Relaxed crystal structures

Mn2Co4SbAs (P4/mmm), relaxed in r2SCAN:
{"group": "P4/mmm", "cell": {"a": 4.134, "c": 5.878}, "sites": [["Sb", "1a", 0, 0, 0], ["Mn", "1c", 0.5, 0.5, 0], ["Mn", "1b", 0, 0, 0.5], ["As", "1d", 0.5, 0.5, 0.5], ["Co", "4i", 0, 0.5, 0.2625]]}

Mn2Co4SbAs (R-3m), relaxed in r2SCAN:
{"group": "R-3m", "cell": {"a": 4.145, "c": 20.272}, "sites": [["Sb", "3a", 0, 0, 0], ["As", "3b", 0, 0, 0.5], ["Mn", "6c", 0, 0, 0.2491], ["Co", "6c", 0, 0, 0.1278], ["Co", "6c", 0, 0, 0.3786]]}
